Relaxed surfaces of Mn3B4Zn (Pmmm)

Miller indices refer to the conventional cell with roughly a = 3.0 Å, b = 2.9 Å, c = 8.2 Å. A slab's termination, or an adsorbate's site, needn't be the most stable one. Unless it was free, the lattice is the bulk crystal's, which may come from another functional.

A (001) slab (16 B, 12 Mn and 4 Zn atoms), relaxed in r2SCAN with the first 12 atoms held:
32
Lattice="2.9809 0 0 0 5.9691 0 0 0 28.9497" pbc="T T F"
B 0 0 11.381
B 0 2.985 11.381
Mn 1.49 1.492 12.032
Mn 1.49 4.477 12.032
Zn 0 0 13.661
Zn 0 2.985 13.661
Mn 1.49 1.492 15.289
Mn 1.49 4.477 15.289
B 0 0 15.941
B 0 2.985 15.941
B 1.49 0 16.86
B 1.49 2.985 16.86
Mn 1.49 1.492 7.133
Mn 1.49 4.477 7.133
B 0 0 7.768
B 0 2.985 7.768
B 1.49 0 8.714
B 1.49 2.985 8.714
Mn 0 1.492 9.572
Mn 0 4.477 9.572
B 1.49 0 10.463
B 1.49 2.985 10.463
Mn 0 1.492 17.743
Mn 0 4.477 17.743
B 1.49 0 18.618
B 1.49 2.985 18.618
B 0 0 19.507
B 0 2.985 19.507
Mn 1.49 1.492 20.225
Mn 1.49 4.477 20.225
Zn 0 0 21.806
Zn 0 2.985 21.806

A (001) slab (32 B, 24 Mn and 8 Zn atoms, net moment 0.6 μB), relaxed in r2SCAN:
64
Lattice="2.9809 0 0 0 11.9381 0 0 0 30.5779" pbc="T T F"
Zn 0 0.127 7.156
Zn 0 2.857 7.156
Mn 1.49 4.458 8.733
Mn 1.49 7.461 8.744
Mn 1.49 10.464 8.733
Mn 1.49 1.492 8.803
B 0 5.969 9.378
B 0 8.954 9.378
B 0 0.006 9.46
B 0 2.979 9.46
B 1.49 5.957 10.318
B 1.49 8.966 10.318
B 1.49 0.013 10.363
B 1.49 2.972 10.363
Mn 0 1.492 11.246
Mn 0 4.473 11.201
Mn 0 7.461 11.185
Mn 0 10.45 11.201
B 1.49 0 12.11
B 1.49 2.984 12.11
B 1.49 5.964 12.073
B 1.49 8.958 12.073
B 0 0.003 13.02
B 0 2.981 13.02
B 0 5.969 12.992
B 0 8.954 12.992
Mn 1.49 7.461 13.645
Mn 1.49 1.492 13.69
Mn 1.49 4.48 13.662
Mn 1.49 10.443 13.662
Zn 0 2.986 15.3
Zn 0 5.968 15.278
Zn 0 8.955 15.278
Zn 0 11.937 15.3
Mn 1.49 1.492 16.933
Mn 1.49 4.474 16.916
Mn 1.49 7.461 16.888
Mn 1.49 10.449 16.916
B 0 0 17.586
B 0 2.985 17.586
B 0 5.972 17.558
B 0 8.95 17.558
B 1.49 2.989 18.504
B 1.49 5.97 18.468
B 1.49 8.953 18.468
B 1.49 11.933 18.504
Mn 0 7.461 19.332
Mn 0 1.492 19.393
Mn 0 4.481 19.377
Mn 0 10.442 19.377
B 1.49 5.982 20.215
B 1.49 8.941 20.215
B 1.49 2.997 20.26
B 1.49 11.926 20.26
B 0 5.975 21.118
B 0 8.948 21.118
B 0 0 21.2
B 0 2.985 21.2
Mn 1.49 1.492 21.834
Mn 1.49 4.495 21.845
Mn 1.49 7.461 21.775
Mn 1.49 10.427 21.845
Zn 0 6.097 23.422
Zn 0 8.826 23.422

A (111) slab (48 B, 36 Mn and 12 Zn atoms), relaxed in r2SCAN:
96
Lattice="8.4363 0 0 2.1065 8.4175 0 0 0 25.6315" pbc="T T F"
B 4.208 5.745 7.205
B 8.426 5.745 7.205
Mn 1.984 6.325 7.32
Mn 6.202 6.325 7.32
B 3.132 2.861 7.514
B 7.35 2.861 7.514
Zn 4.064 7.909 7.646
Zn 8.282 7.909 7.646
Mn 0.965 3.716 7.722
Mn 5.184 3.716 7.722
B 3.126 4.541 7.723
B 7.344 4.541 7.723
Mn 4.131 1.097 8.098
Mn 8.349 1.097 8.098
B 2.047 1.71 8.12
B 6.265 1.71 8.12
B 2.108 5.119 9.158
B 6.326 5.119 9.158
Mn 4.177 5.766 9.372
Mn 8.395 5.766 9.372
B 1.047 2.309 9.491
B 5.266 2.309 9.491
Mn 3.142 3.159 9.771
Mn 7.36 3.159 9.771
Zn 2.094 7.37 9.752
Zn 6.312 7.37 9.752
B 1.049 3.992 9.973
B 5.268 3.992 9.973
Mn 2.116 0.536 10.127
Mn 6.335 0.536 10.127
B 4.214 1.165 10.31
B 8.432 1.165 10.31
B 4.225 4.616 11.238
B 8.444 4.616 11.238
Mn 2.111 5.258 11.386
Mn 6.329 5.258 11.386
B 3.168 1.778 11.573
B 7.386 1.778 11.573
Mn 1.059 2.621 11.791
Mn 5.277 2.621 11.791
Zn 4.222 6.84 11.799
Zn 8.44 6.84 11.799
B 3.168 3.466 12.02
B 7.386 3.466 12.02
Mn 2.115 8.416 12.194
Mn 6.333 8.416 12.194
B 2.116 0.623 12.358
B 6.334 0.623 12.358
B 2.118 4.095 13.273
B 6.336 4.095 13.273
Mn 4.225 4.719 13.438
Mn 8.444 4.719 13.438
B 1.066 1.252 13.611
B 5.284 1.252 13.611
Mn 3.175 2.098 13.841
Mn 7.393 2.098 13.841
Zn 2.118 6.296 13.832
Zn 6.336 6.296 13.832
B 1.066 2.94 14.058
B 5.284 2.94 14.058
Mn 4.23 7.878 14.246
Mn 8.448 7.878 14.246
B 4.227 0.102 14.393
B 8.445 0.102 14.393
B 4.238 3.553 15.322
B 8.456 3.553 15.322
Mn 2.117 4.183 15.504
Mn 6.336 4.183 15.504
B 3.184 0.726 15.658
B 7.403 0.726 15.658
Mn 1.092 1.559 15.861
Mn 5.31 1.559 15.861
Zn 4.247 5.765 15.88
Zn 8.465 5.765 15.88
B 3.186 2.409 16.141
B 7.405 2.409 16.141
Mn 2.163 7.37 16.26
Mn 6.381 7.37 16.26
B 4.233 8.017 16.474
B 8.451 8.017 16.474
B 2.187 3.008 17.511
B 6.405 3.008 17.511
Mn 4.321 3.622 17.534
Mn 8.539 3.622 17.534
B 1.108 0.177 17.908
B 5.326 0.177 17.908
Mn 3.268 1.002 17.91
Mn 7.486 1.002 17.91
Zn 2.276 5.227 17.986
Zn 6.494 5.227 17.986
B 1.102 1.858 18.118
B 5.32 1.858 18.118
Mn 4.356 6.81 18.312
Mn 8.575 6.81 18.312
B 2.132 7.391 18.427
B 6.35 7.391 18.427

A (013) slab (48 B, 36 Mn and 12 Zn atoms), relaxed in r2SCAN:
96
Lattice="2.9809 0 0 0 24.2134 0 0 0 25.0391" pbc="T T F"
Mn 1.49 6.686 7.22
B 1.49 8.951 7.159
Mn 1.49 18.793 7.22
B 1.49 21.058 7.159
B 0 0.632 7.272
B 0 12.738 7.272
B 0 8.297 7.435
B 0 20.403 7.435
Zn 0 4.495 7.509
Zn 0 16.602 7.509
Mn 1.49 2.15 7.637
Mn 0 10.478 7.603
Mn 1.49 14.257 7.637
Mn 0 22.584 7.603
B 1.49 12.097 7.656
B 1.49 24.203 7.656
B 1.49 10.996 9.139
B 1.49 23.103 9.139
B 0 2.875 9.152
B 0 14.982 9.152
Mn 1.49 8.799 9.343
Mn 1.49 20.905 9.343
Mn 0 0.571 9.52
Zn 0 6.628 9.471
Mn 0 12.677 9.52
Zn 0 18.735 9.471
Mn 1.49 4.42 9.711
Mn 1.49 16.527 9.711
B 0 10.392 9.843
B 0 22.498 9.843
B 1.49 2.264 9.853
B 1.49 14.37 9.853
B 1.49 1.089 11.163
B 0 5.079 11.194
B 1.49 13.196 11.163
B 0 17.185 11.194
Mn 1.49 11.041 11.312
Mn 1.49 23.147 11.312
Mn 0 2.775 11.513
Zn 0 8.855 11.537
Mn 0 14.882 11.513
Zn 0 20.961 11.537
Mn 1.49 6.635 11.692
Mn 1.49 18.741 11.692
B 0 0.479 11.838
B 0 12.586 11.838
B 1.49 4.475 11.881
B 1.49 16.582 11.881
B 1.49 3.283 13.158
B 0 7.279 13.201
B 1.49 15.39 13.158
B 0 19.386 13.201
Mn 1.49 1.124 13.347
Mn 1.49 13.23 13.347
Mn 0 4.983 13.526
Zn 0 11.01 13.502
Mn 0 17.09 13.526
Zn 0 23.117 13.502
Mn 1.49 8.824 13.727
Mn 1.49 20.931 13.727
B 0 2.68 13.845
B 0 14.786 13.845
B 1.49 6.669 13.876
B 1.49 18.776 13.876
B 1.49 5.495 15.186
B 0 9.473 15.196
B 1.49 17.601 15.186
B 0 21.58 15.196
Mn 1.49 3.338 15.328
Mn 1.49 15.445 15.328
Mn 0 7.188 15.519
Mn 0 19.294 15.519
Zn 0 1.13 15.568
Zn 0 13.237 15.568
Mn 1.49 11.066 15.696
Mn 1.49 23.173 15.696
B 0 4.883 15.887
B 1.49 8.869 15.9
B 0 16.99 15.887
B 1.49 20.975 15.9
Mn 1.49 5.608 17.402
B 1.49 7.768 17.384
Mn 0 9.387 17.436
Mn 1.49 17.715 17.402
B 1.49 19.875 17.384
Mn 0 21.494 17.436
Zn 0 3.263 17.53
Zn 0 15.37 17.53
B 0 11.568 17.604
B 0 23.675 17.604
Mn 1.49 1.072 17.819
B 0 7.127 17.768
Mn 1.49 13.179 17.819
B 0 19.233 17.768
B 1.49 10.914 17.88
B 1.49 23.02 17.88
